Relaxed point defects in Mg3CdTe4 (P-43m)

Each is one defect in a periodic cell, named by the atoms that it adds and removes. Nearby atoms may have rearranged, and its site needn't be the most stable one. Unless it was free, the lattice is the bulk crystal's, which may come from another functional.

One interstitial H atom (Cd6HMg18Te24, charge +1), relaxed in r2SCAN+rVV10:
49
Lattice="6.4582 -6.4582 6.4582 6.4582 -6.4582 -6.4582 6.4582 12.9163 0" pbc="T T T"
Te 8.337 -5.067 -5.095
Te 11.288 -1.63 -4.815
Te 8.108 1.66 -4.819
Te 11.274 4.823 -4.805
H 7.39 -3.981 -4.232
Mg 9.703 0.033 -3.254
Mg 12.931 -3.212 -3.223
Mg 12.901 3.221 -3.215
Mg 9.642 6.448 -3.248
Mg 9.794 -6.549 -3.111
Mg 6.064 -2.854 -2.822
Te 4.87 1.591 -1.68
Te 8.122 11.246 -1.667
Te 11.263 -11.255 -1.648
Te 11.296 -4.799 -1.617
Te 8.147 -1.614 -1.614
Te 14.555 -1.631 -1.623
Te 11.274 1.634 -1.626
Te 8.092 4.821 -1.623
Te 14.534 4.818 -1.621
Te 11.239 8.028 -1.584
Mg 3.372 3.326 -0.14
Cd 12.964 -6.413 0.003
Mg 9.705 -3.237 0.039
Mg 16.152 -3.223 -0.007
Cd 6.508 0.037 0.033
Cd 12.904 -0.012 -0.01
Mg 9.695 3.239 0.001
Mg 16.104 3.198 0.009
Cd 6.462 6.463 -0.004
Mg 9.641 9.649 0.039
Cd 12.929 6.427 0.052
Te 11.26 -8.064 1.58
Te 8.074 -4.805 1.636
Te 4.827 -1.636 1.596
Te 11.279 -1.627 1.646
Te 14.528 1.623 1.632
Te 8.11 1.662 1.654
Te 11.272 4.823 1.658
Te 8.066 8.085 1.666
Mg 9.659 -6.437 3.198
Mg 6.451 -3.215 3.222
Mg 12.933 -3.208 3.217
Mg 9.694 0.015 3.23
Mg 12.899 3.206 3.222
Mg 9.672 6.456 3.234
Te 8.081 -1.621 4.813
Te 11.281 1.633 4.835
Cd 12.79 6.329 6.315

One interstitial B atom (BCd6Mg18Te24, charge +3), relaxed in r2SCAN+rVV10:
49
Lattice="6.4582 -6.4582 6.4582 6.4582 -6.4582 -6.4582 6.4582 12.9163 0" pbc="T T T"
Te 11.272 4.829 -4.741
Te 8.331 -4.573 -4.625
Te 11.043 -1.859 -4.628
B 9.685 -3.219 -3.267
Mg 9.685 -6.644 -3.247
Mg 6.231 -3.27 -3.234
Mg 9.684 0.206 -3.241
Mg 12.914 3.232 -3.193
Mg 9.621 6.448 -3.21
Te 11.055 -4.563 -1.924
Te 8.308 -1.872 -1.918
Te 4.851 1.575 -1.725
Te 11.296 -11.221 -1.597
Te 14.616 -1.58 -1.61
Te 11.304 1.657 -1.609
Te 8.083 4.756 -1.602
Te 14.536 4.805 -1.616
Te 11.223 8.031 -1.602
Te 8.126 11.244 -1.606
Mg 3.235 3.232 -0.236
Cd 6.739 6.718 -0.227
Mg 16.166 -3.172 0.021
Cd 12.936 0.012 -0.015
Mg 16.058 3.179 0.012
Mg 9.777 3.279 0.016
Cd 12.905 6.434 -0.009
Mg 9.67 9.626 0.023
Mg 9.684 -3.221 0.15
Cd 13.178 -6.751 0.289
Cd 6.221 0.266 0.275
Te 11.176 -8.091 1.604
Te 8.068 -4.852 1.627
Te 14.508 -4.735 1.598
Te 4.857 -1.717 1.602
Te 11.305 -1.601 1.631
Te 8.194 1.636 1.605
Te 14.519 1.615 1.669
Te 11.316 4.84 1.677
Te 8.101 8.094 1.721
Mg 9.613 -6.471 3.22
Mg 6.482 -3.277 3.219
Mg 12.885 -3.183 3.222
Mg 9.761 0.021 3.221
Mg 12.914 3.22 3.237
Mg 6.677 3.276 3.215
Mg 9.753 6.472 3.248
Te 8.071 -1.579 4.726
Te 11.256 1.656 4.868
Cd 12.642 6.176 6.214

One interstitial B atom (BCd6Mg18Te24, charge -1), relaxed in r2SCAN+rVV10:
49
Lattice="6.4582 -6.4582 6.4582 6.4582 -6.4582 -6.4582 6.4582 12.9163 0" pbc="T T T"
Cd 12.92 6.32 -6.362
Te 8.114 -4.893 -4.835
Te 11.197 4.742 -4.787
Te 11.07 -1.252 -4.684
Mg 9.698 6.535 -3.271
Mg 6.515 -3.299 -3.228
Mg 12.946 3.328 -3.107
Mg 9.453 0.244 -3.017
Te 8.219 -7.966 -1.723
Te 14.358 -1.674 -1.75
Te 4.894 -4.892 -1.612
Te 11.32 -4.889 -1.644
Te 1.693 -1.692 -1.592
Te 5.072 1.724 -1.569
Te 8.006 5.034 -1.627
Te 8.023 -1.678 -1.531
Te 17.712 1.495 -1.46
Te 11.217 1.794 -1.539
Mg 16.003 -3.159 -0.066
Cd 12.878 0.018 -0.056
Mg 9.634 -9.61 -0.038
Cd 6.609 -6.553 0.017
Cd 12.981 -6.537 -0.026
Mg 9.702 -3.326 -0.011
Mg 9.654 3.486 -0.006
Cd 6.233 6.607 -0.041
Mg 9.618 9.462 -0.002
Cd 6.152 -0.703 0.345
Mg 3.613 3.093 0.336
B 5.613 1.485 0.799
Te 7.946 1.813 1.417
Te 14.43 -4.713 1.638
Te 11.161 -1.551 1.587
Te 14.514 1.67 1.602
Te 11.329 -8.133 1.667
Te 11.274 4.945 1.699
Te 7.923 8.058 1.671
Te 8.219 -4.911 1.752
Te 4.576 -2.288 2.033
Mg 4.125 0.466 2.343
Mg 6.113 3.203 2.921
Mg 9.439 0.032 3.131
Mg 12.887 -3.005 3.193
Mg 12.895 3.266 3.212
Mg 9.582 6.491 3.296
Mg 9.86 -6.495 3.372
Mg 6.6 -3.454 3.49
Te 11.098 1.716 4.684
Te 8.242 -1.731 4.927

One interstitial B atom (BCd6Mg18Te24, charge -3), loosely relaxed in r2SCAN+rVV10:
49
Lattice="6.4582 -6.4582 6.4582 6.4582 -6.4582 -6.4582 6.4582 12.9163 0" pbc="T T T"
Te 7.686 -4.97 -4.997
Te 11.174 4.654 -4.934
Te 7.992 1.595 -4.742
B 11.234 -4.798 -3.675
Mg 9.716 -6.44 -3.635
Mg 9.699 6.426 -3.397
Mg 13.009 3.286 -3.321
Mg 6.545 -3.188 -3.237
Mg 9.642 -0.029 -3.183
Mg 6.339 3.131 -3.087
Te 14.457 -1.705 -1.756
Te 11.404 1.66 -1.756
Te 11.322 7.993 -1.796
Te 8.187 -8.005 -1.748
Te 8.082 4.889 -1.748
Te 8.015 -1.555 -1.569
Te 11.358 -4.829 -1.434
Te 4.893 1.565 -1.337
Mg 9.649 9.533 -0.256
Mg 9.894 3.393 -0.234
Cd 6.425 6.647 -0.22
Cd 12.997 -6.616 -0.071
Cd 6.653 -6.309 -0.064
Mg 15.947 -3.357 -0.064
Mg 9.672 -3.144 -0.09
Cd 12.894 -0.068 -0.053
Mg 9.717 -9.608 -0.05
Mg 3.735 2.661 1.08
Cd 6.037 0.461 1.344
Te 4.734 -2.099 1.514
Te 14.547 1.65 1.52
Te 8.567 1.838 1.502
Te 11.363 5.003 1.487
Te 4.854 5.179 1.491
Te 8.083 8.108 1.501
Te 11.255 -8.086 1.694
Te 8.222 -4.777 1.694
Te 11.308 -1.657 1.666
Mg 6.393 3.213 2.833
Mg 12.871 3.282 3.046
Mg 9.58 6.416 3.115
Mg 9.62 -0.037 3.197
Mg 6.496 -3.235 3.258
Mg 9.811 -6.364 3.374
Te 11.217 1.761 4.656
Te 14.503 4.802 4.702
Te 11.133 8.075 4.698
Te 8.204 -1.755 4.838
Cd 12.655 6.322 6.254

One interstitial B atom (BCd6Mg18Te24, charge -2, atomic moments summing to 0.4 μB), relaxed in r2SCAN+rVV10:
49
Lattice="6.4582 -6.4582 6.4582 6.4582 -6.4582 -6.4582 6.4582 12.9163 0" pbc="T T T"
Cd 6.574 -6.489 -6.363
Te 8.283 -4.888 -4.796
Te 11.248 4.793 -4.84
Te 11.081 -1.284 -4.713
Mg 6.563 -3.317 -3.27
Mg 12.486 -3.216 -3.268
Mg 9.607 6.423 -3.289
Mg 12.944 3.308 -3.169
Mg 9.468 0.212 -3.086
Te 4.672 1.584 -1.983
Te 8.243 -8.024 -1.778
Te 14.351 -1.59 -1.656
Te 7.922 4.869 -1.657
Te 11.274 8.005 -1.741
Te 7.98 -1.602 -1.578
Te 11.193 1.797 -1.587
Te 17.739 1.5 -1.533
Te 11.224 -4.813 -1.34
Cd 12.97 6.334 -0.167
Mg 16.029 -3.145 -0.064
Mg 16.091 3.23 -0.088
Mg 9.625 9.504 -0.075
Cd 13.002 -6.579 -0.023
Cd 6.135 -0.145 0.039
Cd 12.828 0.089 -0.014
Mg 9.585 3.38 0.013
Cd 6.329 6.551 0.013
Mg 9.536 -3.199 0.103
Mg 4.135 2.753 0.47
B 5.977 1.571 1.466
Te 11.319 -8.229 1.596
Te 7.968 -4.917 1.601
Te 14.459 -4.72 1.601
Te 11.133 -1.493 1.617
Te 14.497 1.682 1.628
Te 11.255 4.911 1.613
Te 4.711 -2.116 1.726
Te 8.009 8.066 1.659
Te 8.181 1.986 1.929
Mg 4.264 0.456 2.651
Mg 9.606 -6.596 3.049
Mg 12.752 -3.166 3.126
Mg 12.826 3.254 3.199
Mg 9.5 -0.024 3.322
Mg 9.612 6.445 3.274
Mg 6.514 -3.343 3.384
Te 11.179 1.694 4.793
Te 14.537 4.752 4.805
Te 8.204 -1.802 4.952

One interstitial B atom (BCd6Mg18Te24, atomic moments summing to 0.5 μB), loosely relaxed in r2SCAN+rVV10:
49
Lattice="6.4582 -6.4582 6.4582 6.4582 -6.4582 -6.4582 6.4582 12.9163 0" pbc="T T T"
Cd 12.916 6.308 -6.358
Te 8.136 -4.876 -4.883
Te 11.098 -1.527 -4.718
Te 11.248 4.751 -4.723
Mg 9.718 6.552 -3.253
Mg 6.505 -3.342 -3.241
Mg 12.839 -3.029 -3.119
Mg 9.559 0.153 -3.125
Mg 12.984 3.307 -3.07
Te 8.246 -7.949 -1.73
Te 11.315 -4.847 -1.685
Te 4.902 -4.885 -1.573
Te 1.694 -1.679 -1.576
Te 8.088 -1.72 -1.606
Te 14.528 -1.53 -1.55
Te 11.218 1.733 -1.564
Te 8.022 5.038 -1.645
Te 5.017 1.838 -1.485
Te 17.719 1.521 -1.44
Mg 9.644 3.445 -0.06
Mg 9.631 -9.584 -0.022
Cd 12.882 -6.478 0.011
Mg 9.695 -3.35 -0.002
Mg 16.098 -3.197 0.028
Mg 3.167 3.319 0.025
Cd 13.047 6.309 0.016
Cd 6.205 6.493 -0.008
Mg 9.561 9.431 0
Cd 12.855 0.093 0.06
Cd 6.204 -0.986 0.269
B 5.743 1.259 0.61
Te 7.812 1.913 1.423
Te 11.141 -1.565 1.605
Te 11.323 -8.119 1.71
Te 8.2 -4.931 1.747
Te 14.451 -4.754 1.651
Te 14.535 1.717 1.653
Te 11.254 4.881 1.691
Te 7.888 8.004 1.676
Te 4.509 -2.239 2.024
Mg 4.195 0.541 2.246
Mg 9.448 0.124 3.064
Mg 12.929 -3.006 3.183
Mg 12.892 3.269 3.26
Mg 9.65 6.533 3.261
Mg 9.842 -6.473 3.4
Mg 6.532 -3.483 3.426
Te 11.109 1.677 4.723
Te 8.053 -1.581 4.765

One interstitial B atom (BCd6Mg18Te24, charge +2, atomic moments summing to 0.5 μB), loosely relaxed in r2SCAN+rVV10:
49
Lattice="6.4582 -6.4582 6.4582 6.4582 -6.4582 -6.4582 6.4582 12.9163 0" pbc="T T T"
Te 11.293 4.87 -4.766
Te 8.265 -4.648 -4.675
Te 11.113 -1.806 -4.673
Mg 9.71 -6.622 -3.258
Mg 6.274 -3.216 -3.255
B 9.694 -3.235 -3.251
Mg 9.659 0.165 -3.258
Mg 12.912 3.23 -3.222
Mg 9.627 6.455 -3.198
Te 11.129 -4.656 -1.814
Te 8.248 -1.802 -1.811
Te 4.863 1.581 -1.69
Te 11.306 -11.242 -1.58
Te 1.658 -1.627 -1.577
Te 14.583 -1.601 -1.626
Te 11.287 1.649 -1.632
Te 8.07 4.785 -1.583
Te 14.542 4.809 -1.635
Te 11.252 8.062 -1.624
Mg 3.231 3.232 -0.19
Cd 12.958 -6.482 0.025
Mg 16.185 -3.155 0.011
Cd 6.438 0.002 0.015
Cd 12.931 0.023 -0.01
Mg 16.088 3.207 0.015
Mg 9.745 3.253 0.015
Cd 12.904 6.432 -0.009
Cd 6.513 6.501 -0.025
Mg 9.65 9.614 0.012
Mg 9.688 -3.228 0.156
Te 11.22 -8.036 1.573
Te 8.062 -4.853 1.642
Te 14.516 -4.747 1.574
Te 4.855 -1.704 1.573
Te 11.312 -1.605 1.645
Te 8.151 1.583 1.57
Te 14.521 1.639 1.672
Te 11.308 4.822 1.674
Te 8.078 8.053 1.692
Mg 9.644 -6.467 3.23
Mg 6.455 -3.257 3.222
Mg 12.913 -3.203 3.229
Mg 9.731 0.018 3.226
Mg 6.644 3.219 3.203
Mg 12.916 3.23 3.287
Mg 9.745 6.467 3.259
Te 8.058 -1.586 4.755
Te 11.263 1.626 4.885
Cd 12.866 6.41 6.429

One interstitial S atom (Cd6Mg18STe24, charge +2), loosely relaxed in r2SCAN+rVV10:
49
Lattice="6.4582 -6.4582 6.4582 6.4582 -6.4582 -6.4582 6.4582 12.9163 0" pbc="T T T"
Te 11.276 -1.469 -4.731
Te 7.924 1.651 -4.665
Te 11.279 4.684 -4.715
S 8.594 -4.445 -4.215
Mg 6.584 -3.272 -3.195
Mg 12.84 -3.206 -3.19
Mg 9.714 6.466 -3.218
Mg 9.645 -6.427 -3.11
Mg 9.607 0.073 -3.114
Mg 12.995 3.14 -3.137
Te 4.97 -4.92 -1.657
Te 8.149 -8.148 -1.566
Te 11.191 -4.727 -1.56
Te 14.551 -1.707 -1.6
Te 11.281 1.633 -1.574
Te 8.056 4.901 -1.61
Te 11.434 -11.367 -1.502
Te 8.018 -1.582 -1.542
Te 4.544 1.546 -1.348
Mg 3.366 4.023 -0.326
Te 1.821 1.536 -0.088
Cd 12.815 -6.35 0.036
Cd 12.885 -0.096 -0.027
Mg 9.693 3.307 -0.046
Mg 9.799 9.538 -0.017
Mg 16.039 -3.297 0.118
Mg 9.594 -3.182 0.093
Mg 16.182 3.165 0.061
Cd 12.968 6.373 0.078
Cd 6.528 6.556 0.102
Cd 6.443 -0.086 0.225
Te 7.997 1.81 1.549
Te 11.399 -8.188 1.637
Te 14.578 1.498 1.559
Te 8.086 -4.852 1.731
Te 4.685 -1.655 1.711
Te 11.163 -1.551 1.694
Te 11.293 4.777 1.676
Te 8.226 8.078 1.735
Mg 9.686 -6.615 3.138
Mg 9.659 0.288 3.129
Mg 12.86 2.996 3.1
Mg 6.43 -3.206 3.239
Mg 12.853 -3.029 3.24
Mg 9.736 6.368 3.315
Te 7.932 -1.276 4.601
Te 14.661 4.454 4.611
Te 11.26 1.654 4.931
Cd 12.687 5.68 6.081

One interstitial S atom (Cd6Mg18STe24, charge +4), relaxed in r2SCAN+rVV10:
49
Lattice="6.4582 -6.4582 6.4582 6.4582 -6.4582 -6.4582 6.4582 12.9163 0" pbc="T T T"
Te 11.182 -1.755 -4.843
Te 8.049 1.401 -4.805
S 8.336 -4.523 -4.706
Te 11.046 4.587 -4.614
Mg 9.593 -6.337 -3.318
Mg 6.494 -3.34 -3.292
Mg 12.88 -3.191 -3.151
Mg 9.708 -0.1 -3.147
Mg 9.552 6.446 -3.128
Mg 12.898 3.203 -3.031
Te 11.324 7.999 -1.656
Te 8.068 -7.964 -1.637
Te 11.213 -4.825 -1.63
Te 8.058 -1.743 -1.621
Te 14.537 -1.658 -1.54
Te 11.232 1.553 -1.532
Te 4.721 1.692 -1.453
Te 7.887 4.816 -1.463
Te 8.082 11.284 -1.525
Te 11.357 -11.226 -1.442
Mg 4.791 4.755 -1.191
Cd 18.867 -0.532 -0.079
Mg 16.021 -3.399 0.021
Mg 15.981 3.266 0.027
Mg 9.751 9.596 -0.034
Cd 12.651 -6.475 0.099
Mg 9.6 -3.321 0.086
Cd 6.494 -0.189 0.089
Cd 12.885 -0.046 0.101
Mg 9.639 3.179 0.058
Cd 12.843 6.388 0.116
Cd 6.593 6.525 0.607
Te 4.692 -1.605 1.649
Te 11.222 -8.223 1.699
Te 7.95 1.623 1.661
Te 14.497 1.616 1.694
Te 11.225 4.744 1.741
Te 8.017 -4.86 1.77
Te 11.231 -1.73 1.774
Te 8.267 8.226 1.878
Mg 9.814 0.252 3.018
Mg 13.154 -3.209 3.052
Mg 9.684 -6.532 3.199
Mg 6.339 -3.174 3.167
Mg 12.879 3.158 3.305
Mg 9.748 6.413 3.377
Te 8.125 -1.719 4.998
Te 11.336 1.418 5.009
Te 8.378 -4.464 5.82

One interstitial S atom (Cd6Mg18STe24, charge +3, atomic moments summing to 0.6 μB), relaxed in r2SCAN+rVV10:
49
Lattice="6.4582 -6.4582 6.4582 6.4582 -6.4582 -6.4582 6.4582 12.9163 0" pbc="T T T"
Cd 12.823 6.346 -6.212
Te 8.101 1.434 -4.902
Te 11.15 4.691 -4.693
S 7.816 -5.119 -4.533
Mg 9.476 -6.432 -3.195
Mg 6.466 -3.474 -3.202
Mg 12.818 -3.251 -3.185
Mg 9.631 -0.121 -3.195
Mg 9.604 6.443 -3.178
Mg 12.826 3.185 -3.059
Te 4.843 1.608 -1.681
Te 11.165 -4.841 -1.621
Te 8.045 -1.77 -1.627
Te 14.448 -1.688 -1.569
Te 11.189 1.497 -1.566
Te 7.919 4.809 -1.554
Te 11.228 7.99 -1.555
Te 11.342 -11.317 -1.454
Te 14.485 4.799 -1.547
Mg 4.841 4.864 -1.466
Te 8.042 11.284 -1.472
Te 2.565 2.595 -0.084
Cd 12.691 -6.512 0.046
Mg 16.083 -3.286 0.008
Mg 9.648 3.188 0.019
Mg 9.701 9.657 0.043
Mg 9.603 -3.304 0.11
Cd 6.418 -0.209 0.051
Cd 12.896 -0.015 0.111
Mg 16.096 3.201 0.05
Cd 12.825 6.354 0.11
Cd 6.649 6.61 0.337
Te 4.727 4.73 1.495
Te 7.9 1.666 1.558
Te 11.288 -8.225 1.738
Te 8.023 -4.901 1.708
Te 4.716 -1.615 1.747
Te 14.502 1.626 1.706
Te 11.189 4.727 1.743
Te 11.226 -1.68 1.834
Te 8.207 8.169 1.894
Mg 13.132 -3.314 3.045
Mg 9.639 0.273 3.042
Mg 9.586 -6.592 3.226
Mg 6.359 -3.319 3.23
Mg 12.923 3.223 3.316
Mg 9.738 6.393 3.43
Te 8.088 -1.568 4.752
Te 11.306 1.484 4.924

One interstitial N atom (Cd6Mg18NTe24, charge -3), loosely relaxed in r2SCAN+rVV10:
49
Lattice="6.4582 -6.4582 6.4582 6.4582 -6.4582 -6.4582 6.4582 12.9163 0" pbc="T T T"
Te 7.811 -4.831 -4.771
Te 11.227 -1.373 -4.761
Te 8.121 1.635 -4.835
Te 11.185 4.73 -4.834
Mg 10.186 -5.992 -3.697
Mg 9.645 6.438 -3.264
Mg 12.985 3.317 -3.211
Mg 6.44 -3.147 -3.121
Mg 9.614 0.054 -3.096
Te 4.816 1.64 -1.924
Te 8.241 -7.951 -1.802
Te 14.414 -1.776 -1.811
Te 11.22 8.057 -1.66
Te 1.626 -1.621 -1.614
Te 17.668 1.559 -1.639
Te 11.335 1.728 -1.636
Te 8.063 4.834 -1.607
Te 7.953 -1.485 -1.472
Te 11.289 -4.834 -1.338
Cd 6.56 -6.455 -0.135
Mg 16.044 -3.233 -0.113
Cd 12.965 -0.053 -0.132
Mg 16.094 3.273 -0.103
Cd 12.996 -6.585 0.009
Mg 9.634 -3.139 0.022
Cd 19.26 -0.035 0.045
Mg 9.761 3.281 0.026
Cd 6.428 6.531 0.04
Mg 9.692 9.653 0.008
Cd 6.095 0.384 0.4
Mg 3.685 2.746 0.449
Te 11.235 -8.166 1.624
Te 8.059 -4.822 1.618
Te 11.317 -1.565 1.615
N 4.822 1.64 1.621
Te 14.542 1.637 1.57
Te 11.362 4.915 1.602
Te 4.851 -1.93 1.709
Te 8.406 1.646 1.699
Te 8.1 8.108 1.655
Mg 5.987 2.739 2.759
Mg 9.661 -6.476 3.137
Mg 12.933 -3.206 3.137
Mg 12.937 3.255 3.184
Mg 9.62 6.379 3.234
Mg 9.705 -0.094 3.348
Mg 6.534 -3.284 3.366
Te 11.323 1.685 4.797
Te 8.255 -1.814 4.992

One interstitial N atom (Cd6Mg18NTe24, charge +3), loosely relaxed in r2SCAN+rVV10:
49
Lattice="6.4582 -6.4582 6.4582 6.4582 -6.4582 -6.4582 6.4582 12.9163 0" pbc="T T T"
Te 11.236 -1.702 -4.767
Te 7.991 1.421 -4.795
N 8.205 -4.641 -4.588
Te 11.089 4.616 -4.648
Mg 9.383 -6.024 -3.466
Mg 6.801 -3.521 -3.44
Mg 6.578 3.157 -3.294
Mg 12.925 -3.225 -3.147
Mg 9.691 -0.045 -3.137
Mg 12.959 3.234 -3.069
Mg 9.581 6.47 -3.148
Te 8.127 -7.908 -1.698
Te 4.924 -4.866 -1.729
Te 11.199 -4.823 -1.663
Te 8.061 -1.734 -1.647
Te 11.267 1.603 -1.553
Te 8.096 11.234 -1.585
Te 11.336 -11.212 -1.477
Te 14.568 -1.652 -1.548
Te 7.909 4.81 -1.495
Te 4.644 1.684 -1.387
Mg 4.65 4.637 -1.079
Mg 9.583 -9.567 0.034
Mg 3.397 -3.252 -0.038
Cd 6.437 -0.191 0.048
Te 1.844 1.916 -0.022
Cd 12.849 6.393 0.044
Cd 12.625 -6.515 0.064
Mg 16.007 -3.399 0.064
Mg 9.629 -3.283 0.054
Cd 12.886 -0.045 0.085
Mg 9.654 3.198 0.063
Cd 6.609 6.533 0.484
Te 7.976 1.594 1.633
Te 14.528 1.628 1.644
Te 8.017 -4.842 1.696
Te 4.66 -1.51 1.743
Te 11.251 4.766 1.73
Te 11.305 -8.252 1.787
Te 11.237 -1.721 1.781
Te 8.276 8.239 1.788
Mg 9.713 0.149 3.096
Mg 9.661 -6.486 3.198
Mg 6.394 -3.165 3.187
Mg 12.876 3.109 3.274
Mg 9.73 6.447 3.332
Te 11.289 1.42 4.994
Te 8.12 -1.799 5.112
Cd 12.361 5.858 6.209

One interstitial N atom (Cd6Mg18NTe24, charge -2, atomic moments summing to 0.7 μB), loosely relaxed in r2SCAN+rVV10:
49
Lattice="6.4582 -6.4582 6.4582 6.4582 -6.4582 -6.4582 6.4582 12.9163 0" pbc="T T T"
Te 7.776 -4.838 -4.768
Te 11.241 -1.331 -4.753
Te 11.184 4.731 -4.839
Mg 10.089 -6.109 -3.771
Mg 9.656 6.451 -3.273
Mg 6.45 3.225 -3.221
Mg 12.985 3.321 -3.213
Mg 6.413 -3.12 -3.132
Mg 9.591 0.091 -3.105
Te 8.249 -7.944 -1.811
Te 14.409 -1.786 -1.818
Te 4.819 1.633 -1.661
Te 11.248 8.055 -1.66
Te 17.662 1.583 -1.645
Te 11.346 1.71 -1.641
Te 8.073 4.844 -1.609
Te 8.073 11.279 -1.616
Te 11.274 -4.813 -1.544
Te 7.971 -1.496 -1.489
Mg 9.634 -9.623 -0.084
Cd 12.953 -6.54 -0.066
Cd 6.591 -6.45 -0.11
Mg 16.022 -3.235 -0.092
Cd 12.956 -0.082 -0.114
Mg 9.654 -3.163 -0.026
Cd 19.239 -0.051 0.006
Mg 9.791 3.3 -0.01
Cd 6.439 6.555 -0.001
Mg 9.675 9.622 -0.024
Cd 6.221 0.256 0.447
Mg 3.581 2.855 0.577
Te 11.235 -8.096 1.622
Te 8.131 -4.822 1.641
Te 14.504 -4.821 1.625
Te 11.315 -1.63 1.631
Te 14.537 1.629 1.561
Te 11.362 4.923 1.601
Te 4.874 -1.948 1.67
N 4.828 1.634 1.658
Te 8.42 1.628 1.659
Te 8.095 8.108 1.654
Mg 6.107 2.84 2.687
Mg 9.69 -6.463 3.238
Mg 12.924 3.242 3.172
Mg 9.615 6.383 3.236
Mg 9.71 -0.122 3.343
Mg 6.559 -3.298 3.369
Te 11.29 1.683 4.788
Te 8.242 -1.802 5.001

One interstitial N atom (Cd6Mg18NTe24, charge +2, atomic moments summing to 0.6 μB), loosely relaxed in r2SCAN+rVV10:
49
Lattice="6.4582 -6.4582 6.4582 6.4582 -6.4582 -6.4582 6.4582 12.9163 0" pbc="T T T"
Te 8.189 1.459 -4.911
Te 11.282 -1.75 -4.793
Te 11.195 4.82 -4.732
N 8.113 -4.68 -4.248
Mg 6.649 3.044 -3.359
Mg 9.377 -6.036 -3.272
Mg 6.707 -3.527 -3.246
Mg 9.713 -0.086 -3.18
Mg 12.932 -3.282 -3.143
Mg 12.907 3.268 -3.13
Mg 9.57 6.478 -3.137
Te 4.913 1.557 -1.735
Te 17.581 1.732 -1.686
Te 8.059 -7.942 -1.646
Te 11.266 -4.856 -1.566
Te 8.112 -1.728 -1.609
Te 1.624 -1.618 -1.608
Te 11.256 1.607 -1.594
Te 11.265 8.084 -1.617
Te 14.497 -1.636 -1.547
Te 7.945 4.761 -1.546
Mg 4.592 4.244 -1.05
Mg 9.586 -9.584 0.026
Mg 16.132 -3.25 0.01
Mg 3.308 -3.16 0.038
Cd 6.442 -0.125 -0.001
Cd 12.775 -6.554 0.109
Mg 9.685 -3.263 0.092
Cd 12.857 0.003 0.104
Mg 9.649 3.169 0.058
Cd 12.806 6.423 0.068
Te 1.912 1.874 0.312
Cd 6.516 6.518 0.269
Te 8.013 -4.827 1.676
Te 8.023 1.549 1.671
Te 14.515 1.659 1.665
Te 11.206 4.775 1.718
Te 8.132 8.213 1.697
Te 11.339 -8.287 1.757
Te 11.283 -1.711 1.813
Te 4.666 -1.427 1.752
Mg 9.676 -6.503 3.136
Mg 6.359 -3.176 3.176
Mg 9.666 0.038 3.21
Mg 9.577 6.428 3.243
Mg 12.868 3.176 3.277
Te 11.273 1.509 4.914
Te 8.122 -1.939 5.131
Cd 12.463 6.211 6.155

One interstitial Ni atom (Cd6Mg18NiTe24, charge +2, atomic moments summing to 1.7 μB), relaxed in r2SCAN+rVV10:
49
Lattice="6.4582 -6.4582 6.4582 6.4582 -6.4582 -6.4582 6.4582 12.9163 0" pbc="T T T"
Te 8.083 -4.846 -4.891
Te 11.279 -1.631 -4.829
Te 8.061 1.602 -4.788
Te 11.255 4.788 -4.811
Mg 6.406 -3.191 -3.194
Mg 12.914 -3.199 -3.225
Mg 9.729 0.024 -3.23
Mg 6.494 3.246 -3.228
Mg 12.908 3.198 -3.228
Mg 9.643 6.399 -3.222
Mg 9.687 -6.462 -3.145
Te 11.288 -4.808 -1.651
Te 8.16 -1.683 -1.682
Te 14.543 4.8 -1.653
Te 11.303 8.024 -1.685
Te 14.531 -1.635 -1.601
Te 11.299 1.624 -1.605
Te 8.084 4.779 -1.583
Te 1.738 -1.55 -1.543
Te 4.721 1.493 -1.513
Cd 19.168 -0.023 -0.053
Cd 12.909 -6.436 -0.018
Mg 9.732 -3.229 0.012
Mg 16.091 -3.244 0.023
Cd 6.724 0.011 -0.015
Cd 12.912 -0.011 0.045
Mg 9.753 3.241 0.027
Mg 16.108 3.217 0.001
Mg 3.207 3.369 -0.04
Cd 6.459 6.449 0.003
Cd 12.924 6.419 -0.017
Mg 9.704 9.509 -0.022
Ni 3.136 0.049 0.089
Te 4.757 -1.536 1.483
Te 11.297 -8.119 1.587
Te 8.064 -4.796 1.589
Te 8.085 8.067 1.646
Te 11.277 -1.656 1.691
Te 14.562 1.633 1.669
Te 8.142 1.681 1.676
Te 11.324 4.847 1.681
Mg 9.683 -6.46 3.071
Mg 6.48 -3.24 3.217
Mg 9.737 0.042 3.25
Mg 12.888 3.178 3.215
Mg 9.65 6.423 3.238
Te 4.779 -4.775 4.76
Te 8.057 -1.588 4.761
Te 11.297 1.666 4.876

One interstitial Ni atom (Cd6Mg18NiTe24, charge +4), relaxed in r2SCAN+rVV10:
49
Lattice="6.4582 -6.4582 6.4582 6.4582 -6.4582 -6.4582 6.4582 12.9163 0" pbc="T T T"
Te 8.11 1.669 -4.839
Te 11.327 4.813 -4.772
Te 8.408 -4.523 -4.546
Te 10.998 -1.975 -4.536
Mg 9.678 6.431 -3.252
Mg 9.666 -6.747 -3.224
Mg 6.277 -3.204 -3.156
Mg 12.943 3.199 -3.224
Mg 9.644 0.134 -3.137
Ni 9.347 -2.887 -2.926
Te 10.985 -4.498 -2.011
Te 1.71 -1.676 -1.653
Te 4.837 1.603 -1.727
Te 8.133 4.724 -1.667
Te 14.631 -1.6 -1.571
Te 11.342 1.616 -1.628
Te 14.507 4.781 -1.578
Te 11.25 8.03 -1.623
Te 7.882 -1.464 -1.534
Cd 6.863 6.775 -0.377
Mg 3.22 3.238 -0.309
Mg 16.215 -3.217 0.028
Cd 12.953 0.013 0.01
Mg 16.085 3.147 0.001
Mg 9.802 3.254 -0.016
Cd 12.871 6.433 0.01
Mg 9.694 9.629 0.009
Mg 9.58 -3.127 0.08
Cd 13.252 -6.811 0.346
Cd 6.207 0.273 0.276
Te 11.211 -8.12 1.597
Te 8.097 -4.858 1.574
Te 4.849 -1.715 1.622
Te 11.316 -1.653 1.577
Te 8.222 1.62 1.589
Te 14.55 1.598 1.663
Te 11.307 4.821 1.666
Te 8.12 8.069 1.681
Mg 9.65 -6.457 3.183
Mg 6.496 -3.308 3.182
Mg 12.901 -3.215 3.19
Mg 9.798 -0.014 3.179
Mg 6.798 3.239 3.225
Mg 12.937 3.216 3.203
Mg 9.735 6.443 3.227
Te 8.057 -1.57 4.699
Te 4.836 -4.776 4.812
Te 11.272 1.635 4.824
Cd 12.589 6.09 6.079
